Relaxed surfaces of CsGeAs2RuRh3 (Cmmm)

Miller indices refer to the conventional cell with roughly a = 8.1 Å, b = 8.1 Å, c = 10.2 Å. A slab's termination, or an adsorbate's site, needn't be the most stable one. Unless it was free, the lattice is the bulk crystal's, which may come from another functional.

A (001) slab with Cs2 beyond the crystal's formula (4 As, 4 Cs, 2 Ge, 6 Rh and 2 Ru atoms), relaxed in r2SCAN:
18
Lattice="5.7562 0 0 0.0484 5.756 0 0 0 26.5102" pbc="T T F"
Cs 1.467 1.455 8.483
Cs 4.337 4.301 8.483
As 4.359 1.409 10.529
As 1.446 4.347 10.529
Ru 0 0 11.824
Rh 2.878 0 11.798
Rh 0.024 2.878 11.798
Rh 2.902 2.878 11.795
Ge 1.449 1.437 13.255
Ge 4.356 4.319 13.255
Ru 0 0 14.686
Rh 2.878 0 14.713
Rh 0.024 2.878 14.713
Rh 2.902 2.878 14.716
As 4.359 1.409 15.981
As 1.446 4.347 15.981
Cs 1.467 1.455 18.028
Cs 4.337 4.301 18.028

A (001) slab with Cs2 beyond the crystal's formula (8 As, 6 Cs, 4 Ge, 12 Rh and 4 Ru atoms), relaxed in r2SCAN:
34
Lattice="5.7562 0 0 -0.0968 11.512 0 0 0 26.5102" pbc="T T F"
Cs 4.288 1.695 8.44
Cs 4.223 6.985 8.451
Cs 1.372 10.044 8.455
As 1.394 1.425 10.516
As 4.26 10.095 10.494
As 4.311 4.351 10.602
As 1.35 7.147 10.557
Rh -0.012 2.879 11.811
Rh 2.841 2.879 11.805
Rh 2.829 5.759 11.844
Rh 2.809 8.635 11.788
Rh 5.676 8.633 11.79
Ru -0.094 11.506 11.784
Rh 2.778 11.508 11.757
Ru -0.04 5.754 11.868
Ge 4.305 1.431 13.219
Ge 1.351 10.067 13.231
Ge 1.403 4.325 13.291
Ge 4.26 7.2 13.279
Ru 5.748 0.002 14.643
Rh 2.867 2.877 14.705
Rh 5.719 2.877 14.699
Ru 5.705 5.762 14.727
Rh -0.065 8.635 14.721
Rh 2.802 8.633 14.722
Rh 2.782 11.508 14.666
Rh 2.833 5.76 14.753
As 1.397 1.405 15.908
As 4.314 4.33 15.994
As 1.351 7.173 16.016
As 4.261 10.121 15.953
Cs 1.42 4.061 18.07
Cs 4.239 7.224 18.055
Cs 1.388 10.283 18.059

A (001) slab (8 As, 4 Cs, 4 Ge, 12 Rh and 4 Ru atoms), relaxed in r2SCAN:
32
Lattice="5.7562 0 0 0.0484 5.756 0 0 0 36.6403" pbc="T T F"
Cs 4.324 4.288 8.493
As 4.361 1.412 10.558
As 1.449 4.349 10.558
Ru 0.013 0.013 11.826
Rh 2.879 0.004 11.804
Rh 0.028 2.879 11.804
Rh 2.899 2.875 11.798
Ge 4.357 4.32 13.247
Ge 1.454 1.442 13.262
Rh 2.88 0 14.707
Rh 0.024 2.88 14.707
Rh 2.905 2.881 14.713
Ru 5.803 5.755 14.678
As 4.36 1.409 15.95
As 1.446 4.348 15.95
Cs 1.471 1.458 18.318
Cs 4.334 4.298 18.323
As 4.359 1.408 20.69
As 1.444 4.347 20.69
Rh 2.876 0 21.933
Rh 0.024 2.876 21.933
Rh 2.899 2.875 21.928
Ru 0.001 0.001 21.962
Ge 1.448 1.436 23.394
Ge 4.351 4.314 23.378
Rh 2.906 2.881 24.843
Rh 5.776 2.877 24.836
Ru 5.792 5.743 24.814
Rh 2.926 5.752 24.836
As 4.356 1.407 26.083
As 1.444 4.344 26.083
Cs 1.481 1.468 28.148
